Relaxed structures: Cu6Sn5 with Co on 4 of 12 Cu sites and Al on 5 of 10 Sn sites

The cell and atoms relaxed within their starting symmetry. The learned potential PET-MAD chose the sites of any additives.

The crystal (Al5Co4Cu8Sn5), relaxed in r2SCAN:
{"group": "C2", "cell": {"a": 10.818, "b": 6.787, "c": 9.408, "beta": 99.98}, "sites": [["Al", "2b", 0, 0.1804, 0.5], ["Al", "4c", 0.0917, 0.6451, 0.7134], ["Al", "4c", 0.0938, 0.3651, 0.1993], ["Co", "2a", 0, 0.1651, 0], ["Co", "2b", 0, 0.8337, 0.5], ["Co", "4c", 0.0983, 0.4887, 0.9447], ["Cu", "4c", 0.0023, 0.01, 0.2538], ["Cu", "4c", 0.0954, 0.4959, 0.4465], ["Cu", "4c", 0.1972, 0.9784, 0.6565], ["Cu", "4c", 0.2013, 0.0275, 0.1606], ["Sn", "2a", 0, 0.8014, 0], ["Sn", "4c", 0.2073, 0.8308, 0.4019], ["Sn", "4c", 0.2108, 0.1682, 0.9056]]}
